Relaxed structures from a DFT study of SiN(C(CH3)(NCH(CH3)2))(CH(CH3)2) adsorbed on Co/Si-terminated CoSi2(110)

They can include metastable forms and reference structures, such as a clean host or a free molecule. Learned potentials proposed many of the starting structures, and made any amorphous part.

A slab (C8Co40H17N2Si81), relaxed in rev-vdW-DF2 with the first 72 atoms held:
148
Lattice="13.1029 0 0 -4.3676 12.3535 0 0 0 27.5" pbc="T T F"
Co 0 0 6
Co 6.551 0 6
Si 2.184 0.772 6
Si 8.735 0.772 6
Si 0 2.316 6
Si 6.551 2.316 6
Co 2.184 3.088 6
Co 8.735 3.088 6
Si 4.368 3.861 6
Si 10.919 3.861 6
Si 2.184 5.405 6
Si 8.735 5.405 6
Co -2.184 6.177 6
Co 4.368 6.177 6
Si 0 6.949 6
Si 6.551 6.949 6
Si -2.184 8.493 6
Si 4.368 8.493 6
Co 0 9.265 6
Co 6.552 9.265 6
Si 2.184 10.037 6
Si 8.735 10.037 6
Si 0 11.581 6
Si 6.551 11.581 6
Co 3.276 0 7.891
Co 9.827 0 7.891
Si 5.46 0.772 7.891
Si 12.011 0.772 7.891
Si 3.276 2.316 7.891
Si 9.827 2.316 7.891
Co -1.092 3.088 7.891
Co 5.459 3.088 7.891
Si 1.092 3.861 7.891
Si 7.643 3.861 7.891
Si -1.092 5.405 7.891
Si 5.46 5.405 7.891
Co 1.092 6.177 7.891
Co 7.643 6.177 7.891
Si 3.276 6.949 7.891
Si 9.827 6.949 7.891
Si 1.092 8.493 7.891
Si 7.643 8.493 7.891
Co -3.276 9.265 7.891
Co 3.276 9.265 7.891
Si -1.092 10.037 7.891
Si 5.46 10.037 7.891
Si -3.276 11.581 7.891
Si 3.276 11.581 7.891
Co 0 0 9.783
Co 6.551 0 9.783
Si 2.184 0.772 9.783
Si 8.735 0.772 9.783
Si 0 2.316 9.783
Si 6.551 2.316 9.783
Co 2.184 3.088 9.783
Co 8.735 3.088 9.783
Si 4.368 3.861 9.783
Si 10.919 3.861 9.783
Si 2.184 5.405 9.783
Si 8.735 5.405 9.783
Co -2.184 6.177 9.783
Co 4.368 6.177 9.783
Si 0 6.949 9.783
Si 6.551 6.949 9.783
Si -2.184 8.493 9.783
Si 4.368 8.493 9.783
Co 0 9.265 9.783
Co 6.552 9.265 9.783
Si 2.184 10.037 9.783
Si 8.735 10.037 9.783
Si 0 11.581 9.783
Si 6.551 11.581 9.783
Co 3.293 0.038 11.612
Co 5.472 3.095 11.637
Co 7.641 6.162 11.637
Co 9.797 9.237 11.611
Si -1.144 10.075 11.611
Co 9.906 0.003 11.652
Si 5.501 0.791 11.669
Si 9.814 2.325 11.708
Si 3.284 2.364 11.664
Co 12.034 3.013 11.653
Si 7.674 3.839 11.713
Si 1.093 3.874 11.682
Si -1.124 5.358 11.702
Si 5.444 5.416 11.696
Co 1.043 6.237 11.729
Si 9.823 6.905 11.668
Si 3.27 6.953 11.684
Si 7.602 8.469 11.664
Co 3.203 9.292 11.729
Si 5.447 10.031 11.682
Si -3.274 11.581 11.716
Si 3.309 11.627 11.702
Si 12.126 0.69 11.824
Si 0.996 8.561 11.752
Si 2.228 5.396 13.492
Si -0.149 7.104 13.511
Si 4.391 8.454 13.492
Si 1.989 10.126 13.513
Co 6.602 0.069 13.57
Si 8.836 0.742 13.584
Si 2.354 0.84 13.565
Si 0.042 2.307 13.555
Si 6.536 2.385 13.557
Co 2.198 3.109 13.551
Co 8.75 3.076 13.612
Si 4.412 3.845 13.559
Si 10.977 3.777 13.582
Si 8.666 5.394 13.556
Co 10.871 6.107 13.569
Co 4.37 6.175 13.573
Si 6.581 6.912 13.559
Si -2.381 8.403 13.605
Co 6.538 9.245 13.552
Co -0.322 9.493 13.633
Si 8.728 9.86 13.563
Si 6.57 11.543 13.555
Si 0.019 11.798 13.606
Co -4.061 12.142 13.924
Si -2.179 10.806 14.566
H 11.564 1.008 15.513
N -4.247 12.25 15.959
H -0.734 9.719 16.311
N -2.376 10.922 16.323
C 12.054 0.698 16.447
H 0.124 2.528 16.548
H 6.441 11.282 16.692
C -3.439 11.638 16.808
H 0.024 11.929 17.048
C -0.653 2.011 17.131
C -1.32 10.225 17.107
H 10.044 0.454 17.177
H 11.568 2.67 17.167
C 6.622 12.243 17.198
H -2.57 8.483 17.471
C -0.335 11.187 17.776
C -1.825 9.093 18.004
H 0.534 10.62 18.141
H -0.287 1.893 18.161
H 6.868 12.045 18.249
H -0.978 8.441 18.261
C -3.654 11.627 18.3
H 0.137 0.133 18.637
H 8.9 10.715 18.58
H -0.764 11.725 18.633
H -2.702 11.622 18.834
H -2.267 9.447 18.944

A slab (C8Co40H17N2Si81), relaxed in rev-vdW-DF2 with the first 72 atoms held:
148
Lattice="13.1029 0 0 -4.3676 12.3535 0 0 0 27.5" pbc="T T F"
Co 0 0 6
Co 6.551 0 6
Si 2.184 0.772 6
Si 8.735 0.772 6
Si 0 2.316 6
Si 6.551 2.316 6
Co 2.184 3.088 6
Co 8.735 3.088 6
Si 4.368 3.861 6
Si 10.919 3.861 6
Si 2.184 5.405 6
Si 8.735 5.405 6
Co -2.184 6.177 6
Co 4.368 6.177 6
Si 0 6.949 6
Si 6.551 6.949 6
Si -2.184 8.493 6
Si 4.368 8.493 6
Co 0 9.265 6
Co 6.552 9.265 6
Si 2.184 10.037 6
Si 8.735 10.037 6
Si 0 11.581 6
Si 6.551 11.581 6
Co 3.276 0 7.891
Co 9.827 0 7.891
Si 5.46 0.772 7.891
Si 12.011 0.772 7.891
Si 3.276 2.316 7.891
Si 9.827 2.316 7.891
Co -1.092 3.088 7.891
Co 5.459 3.088 7.891
Si 1.092 3.861 7.891
Si 7.643 3.861 7.891
Si -1.092 5.405 7.891
Si 5.46 5.405 7.891
Co 1.092 6.177 7.891
Co 7.643 6.177 7.891
Si 3.276 6.949 7.891
Si 9.827 6.949 7.891
Si 1.092 8.493 7.891
Si 7.643 8.493 7.891
Co -3.276 9.265 7.891
Co 3.276 9.265 7.891
Si -1.092 10.037 7.891
Si 5.46 10.037 7.891
Si -3.276 11.581 7.891
Si 3.276 11.581 7.891
Co 0 0 9.783
Co 6.551 0 9.783
Si 2.184 0.772 9.783
Si 8.735 0.772 9.783
Si 0 2.316 9.783
Si 6.551 2.316 9.783
Co 2.184 3.088 9.783
Co 8.735 3.088 9.783
Si 4.368 3.861 9.783
Si 10.919 3.861 9.783
Si 2.184 5.405 9.783
Si 8.735 5.405 9.783
Co -2.184 6.177 9.783
Co 4.368 6.177 9.783
Si 0 6.949 9.783
Si 6.551 6.949 9.783
Si -2.184 8.493 9.783
Si 4.368 8.493 9.783
Co 0 9.265 9.783
Co 6.552 9.265 9.783
Si 2.184 10.037 9.783
Si 8.735 10.037 9.783
Si 0 11.581 9.783
Si 6.551 11.581 9.783
Co 9.83 0.014 11.638
Co 11.999 3.082 11.638
Co 1.077 6.141 11.616
Si 1.141 8.458 11.62
Co 3.304 9.292 11.613
Si 5.49 0.816 11.7
Si 12.028 0.76 11.697
Si 3.271 2.301 11.681
Si 9.798 2.337 11.712
Co 5.436 3.163 11.653
Si 1.084 3.816 11.663
Si 7.656 3.852 11.706
Si -1.131 5.388 11.669
Co 7.565 6.175 11.653
Si 3.274 6.949 11.723
Si 9.795 6.904 11.7
Si 7.655 8.501 11.682
Co -3.206 9.241 11.722
Si 5.499 10.06 11.663
Si -3.271 11.578 11.684
Si 3.28 11.625 11.667
Co -1.045 12.295 11.723
Si 5.347 5.485 11.818
Si -0.997 9.971 11.753
Si 2.145 0.779 13.496
Si 4.319 3.868 13.543
Si 6.529 6.989 13.549
Si -2.005 8.404 13.505
Si 8.713 10.072 13.495
Si 0.139 11.439 13.516
Co -0.001 0.001 13.574
Co 6.597 0.065 13.567
Si 8.799 0.782 13.554
Si -0.042 2.33 13.557
Si 6.495 2.394 13.578
Co 2.167 3.071 13.552
Co 8.72 3.1 13.609
Si 10.932 3.795 13.554
Si 2.016 5.346 13.574
Si 8.64 5.433 13.578
Co 10.872 6.11 13.57
Si -0.015 6.737 13.6
Si 4.367 8.67 13.569
Co 0.315 9.04 13.642
Co 6.561 9.286 13.551
Si 2.373 10.12 13.591
Si 6.524 11.616 13.557
Co 4.066 6.39 13.932
Si 2.185 7.73 14.629
H 5.876 5.029 15.45
N 4.298 6.236 15.946
H 0.011 9.079 16.085
C 5.438 5.369 16.399
N 2.444 7.59 16.393
H 4.175 3.606 16.562
H 6.792 7.065 16.556
H 2.193 10.37 16.552
C 3.511 6.831 16.821
H -0.244 7.487 16.848
C 0.187 8.487 17.001
H 5.848 3.377 17.107
C 5.002 4.082 17.109
H 7.483 5.51 17.055
C 6.574 6.13 17.093
C 1.668 8.416 17.363
C 2.284 9.812 17.497
H -0.36 8.986 17.815
H 3.352 9.761 17.753
H 6.384 6.374 18.147
H 4.689 4.225 18.152
C 3.69 6.713 18.316
H 1.721 7.912 18.336
H 1.764 10.384 18.28
H 4.558 6.117 18.576
H 2.805 6.238 18.766
H 3.811 7.705 18.773

A slab (C8Co40H17N2Si81), relaxed in rev-vdW-DF2 with the first 72 atoms held:
148
Lattice="13.1029 0 0 -4.3676 12.3535 0 0 0 27.5" pbc="T T F"
Co 0 0 6
Co 6.551 0 6
Si 2.184 0.772 6
Si 8.735 0.772 6
Si 0 2.316 6
Si 6.551 2.316 6
Co 2.184 3.088 6
Co 8.735 3.088 6
Si 4.368 3.861 6
Si 10.919 3.861 6
Si 2.184 5.405 6
Si 8.735 5.405 6
Co -2.184 6.177 6
Co 4.368 6.177 6
Si 0 6.949 6
Si 6.551 6.949 6
Si -2.184 8.493 6
Si 4.368 8.493 6
Co 0 9.265 6
Co 6.552 9.265 6
Si 2.184 10.037 6
Si 8.735 10.037 6
Si 0 11.581 6
Si 6.551 11.581 6
Co 3.276 0 7.891
Co 9.827 0 7.891
Si 5.46 0.772 7.891
Si 12.011 0.772 7.891
Si 3.276 2.316 7.891
Si 9.827 2.316 7.891
Co -1.092 3.088 7.891
Co 5.459 3.088 7.891
Si 1.092 3.861 7.891
Si 7.643 3.861 7.891
Si -1.092 5.405 7.891
Si 5.46 5.405 7.891
Co 1.092 6.177 7.891
Co 7.643 6.177 7.891
Si 3.276 6.949 7.891
Si 9.827 6.949 7.891
Si 1.092 8.493 7.891
Si 7.643 8.493 7.891
Co -3.276 9.265 7.891
Co 3.276 9.265 7.891
Si -1.092 10.037 7.891
Si 5.46 10.037 7.891
Si -3.276 11.581 7.891
Si 3.276 11.581 7.891
Co 0 0 9.783
Co 6.551 0 9.783
Si 2.184 0.772 9.783
Si 8.735 0.772 9.783
Si 0 2.316 9.783
Si 6.551 2.316 9.783
Co 2.184 3.088 9.783
Co 8.735 3.088 9.783
Si 4.368 3.861 9.783
Si 10.919 3.861 9.783
Si 2.184 5.405 9.783
Si 8.735 5.405 9.783
Co -2.184 6.177 9.783
Co 4.368 6.177 9.783
Si 0 6.949 9.783
Si 6.551 6.949 9.783
Si -2.184 8.493 9.783
Si 4.368 8.493 9.783
Co 0 9.265 9.783
Co 6.552 9.265 9.783
Si 2.184 10.037 9.783
Si 8.735 10.037 9.783
Si 0 11.581 9.783
Si 6.551 11.581 9.783
Co 3.284 0.003 11.623
Co 5.46 3.078 11.623
Co 7.64 6.143 11.612
Si 7.692 8.458 11.607
Co -3.245 9.282 11.609
Si 5.479 0.757 11.706
Si 12.024 0.799 11.689
Si 3.27 2.319 11.688
Si 9.803 2.289 11.689
Co 11.961 3.169 11.739
Si 1.099 3.848 11.681
Si 7.637 3.819 11.663
Si 5.436 5.381 11.651
Si -1.18 5.461 11.736
Si 3.259 6.932 11.687
Si 9.829 6.948 11.735
Si 1.109 8.528 11.69
Co 3.339 9.253 11.713
Si 5.551 9.973 11.748
Si -1.056 10.058 11.662
Si -3.265 11.616 11.656
Si 3.272 11.584 11.695
Co 5.493 12.297 11.711
Co 0.995 6.199 11.775
Co 0.038 0.036 13.55
Si 8.711 0.77 13.519
Si 0.057 2.305 13.49
Si 10.768 4.007 13.494
Si 2.255 5.324 13.454
Co 4.36 6.127 13.543
Si -0.227 7.068 13.48
Si 4.532 8.424 13.519
Si 2.172 10.06 13.52
Si 6.665 11.455 13.522
Co 6.551 0 13.588
Si 2.257 0.741 13.561
Si 6.489 2.328 13.559
Co 2.205 3.061 13.569
Co 8.699 3.067 13.559
Si 4.416 3.794 13.566
Si 8.524 5.346 13.598
Si 6.539 6.766 13.581
Si -2.209 8.717 13.603
Co 6.848 9.06 13.622
Co 0.002 9.312 13.563
Si 8.902 10.121 13.573
Si -0.035 11.641 13.561
Co 10.579 6.409 13.995
Si 8.699 7.754 14.562
H -0.155 4.816 15.23
H 10.874 3.519 16.09
H 0.338 6.32 16.068
N 10.66 6.326 16.109
C -0.122 5.328 16.203
H 7.21 8.978 16.175
N 8.81 7.728 16.328
C -1.497 5.434 16.839
H 0.538 4.736 16.856
C 9.808 6.985 16.886
C 10.99 4.046 17.05
C 7.783 8.548 17.026
H 9.043 10.311 17.104
H 6.378 6.902 17.17
H 9.992 4.104 17.511
H 11.641 3.434 17.692
H -1.313 5.875 17.829
C 6.756 7.72 17.802
C 8.356 9.759 17.763
H 7.532 10.437 18.035
H 5.904 8.363 18.067
C 9.903 6.954 18.396
H 7.147 7.284 18.732
H -2.254 7.409 18.727
H 8.894 9.502 18.685
H 9.873 5.926 18.778
H 9.089 7.507 18.858

A slab (C8Co40H17N2Si81), relaxed in rev-vdW-DF2 with the first 72 atoms held:
148
Lattice="13.1029 0 0 -4.3676 12.3535 0 0 0 27.5" pbc="T T F"
Co 0 0 6
Co 6.551 0 6
Si 2.184 0.772 6
Si 8.735 0.772 6
Si 0 2.316 6
Si 6.551 2.316 6
Co 2.184 3.088 6
Co 8.735 3.088 6
Si 4.368 3.861 6
Si 10.919 3.861 6
Si 2.184 5.405 6
Si 8.735 5.405 6
Co -2.184 6.177 6
Co 4.368 6.177 6
Si 0 6.949 6
Si 6.551 6.949 6
Si -2.184 8.493 6
Si 4.368 8.493 6
Co 0 9.265 6
Co 6.552 9.265 6
Si 2.184 10.037 6
Si 8.735 10.037 6
Si 0 11.581 6
Si 6.551 11.581 6
Co 3.276 0 7.891
Co 9.827 0 7.891
Si 5.46 0.772 7.891
Si 12.011 0.772 7.891
Si 3.276 2.316 7.891
Si 9.827 2.316 7.891
Co -1.092 3.088 7.891
Co 5.459 3.088 7.891
Si 1.092 3.861 7.891
Si 7.643 3.861 7.891
Si -1.092 5.405 7.891
Si 5.46 5.405 7.891
Co 1.092 6.177 7.891
Co 7.643 6.177 7.891
Si 3.276 6.949 7.891
Si 9.827 6.949 7.891
Si 1.092 8.493 7.891
Si 7.643 8.493 7.891
Co -3.276 9.265 7.891
Co 3.276 9.265 7.891
Si -1.092 10.037 7.891
Si 5.46 10.037 7.891
Si -3.276 11.581 7.891
Si 3.276 11.581 7.891
Co 0 0 9.783
Co 6.551 0 9.783
Si 2.184 0.772 9.783
Si 8.735 0.772 9.783
Si 0 2.316 9.783
Si 6.551 2.316 9.783
Co 2.184 3.088 9.783
Co 8.735 3.088 9.783
Si 4.368 3.861 9.783
Si 10.919 3.861 9.783
Si 2.184 5.405 9.783
Si 8.735 5.405 9.783
Co -2.184 6.177 9.783
Co 4.368 6.177 9.783
Si 0 6.949 9.783
Si 6.551 6.949 9.783
Si -2.184 8.493 9.783
Si 4.368 8.493 9.783
Co 0 9.265 9.783
Co 6.552 9.265 9.783
Si 2.184 10.037 9.783
Si 8.735 10.037 9.783
Si 0 11.581 9.783
Si 6.551 11.581 9.783
Co 3.308 0.068 11.607
Co 5.462 3.095 11.631
Co 7.612 6.151 11.626
Si 9.785 6.917 11.643
Co 9.802 9.239 11.611
Si -1.14 10.104 11.572
Si -3.228 11.567 11.619
Si 5.511 0.794 11.676
Si 9.812 2.303 11.697
Si 3.278 2.383 11.67
Co -1.066 3.027 11.719
Si 7.656 3.83 11.704
Si 1.092 3.881 11.697
Si -1.129 5.38 11.691
Si 5.424 5.411 11.705
Si 3.265 6.947 11.688
Si 7.603 8.459 11.688
Si 0.976 8.57 11.747
Co 3.186 9.279 11.738
Si 5.437 10.01 11.701
Si 3.286 11.606 11.707
Co 5.522 12.329 11.686
Si 12.094 0.7 11.757
Co 1.027 6.246 11.75
Si 8.784 0.751 13.54
Si 0.109 2.183 13.529
Si 10.852 3.868 13.5
Si 2.217 5.41 13.491
Co 10.802 6.167 13.521
Si -0.24 7.156 13.457
Si 4.359 8.439 13.503
Si 1.944 10.115 13.515
Si 6.685 11.514 13.546
Co 6.578 0.051 13.586
Si 2.344 0.854 13.568
Si 6.499 2.376 13.567
Co 2.21 3.132 13.573
Co 8.71 3.056 13.6
Si 4.428 3.838 13.572
Si 8.634 5.378 13.551
Co 4.358 6.164 13.595
Si 6.569 6.881 13.559
Co 6.508 9.207 13.572
Co -0.393 9.498 13.586
Si 8.723 9.814 13.592
Si -0.008 11.794 13.6
Co -4.081 12.132 13.621
Si -2.404 8.364 14.235
Si -2.215 10.816 14.528
H 10.72 6.32 15.718
N -2.401 8.313 16.133
H 2.225 0.31 16.271
N -2.286 10.628 16.339
H 8.489 6.84 16.574
C 10.654 6.919 16.659
C -2.335 9.404 16.906
H 8.665 12.165 16.913
H -0.303 6.839 16.981
C -2.288 11.927 17.081
C 9.3 6.54 17.255
H 9.254 5.446 17.369
H -1.194 5.39 17.493
C -1.226 6.49 17.468
H -0.164 11.807 17.528
C -3.655 12.261 17.682
H 0.718 0.951 18.03
C -1.094 12.135 18.015
H 3.369 0.858 18.223
H 9.105 6.986 18.241
C -2.267 9.279 18.403
H -1.232 6.845 18.507
H -3.931 11.626 18.535
H -2.747 8.363 18.749
H -1.213 9.254 18.719
H -2.745 10.127 18.895
H -1.19 11.621 18.98
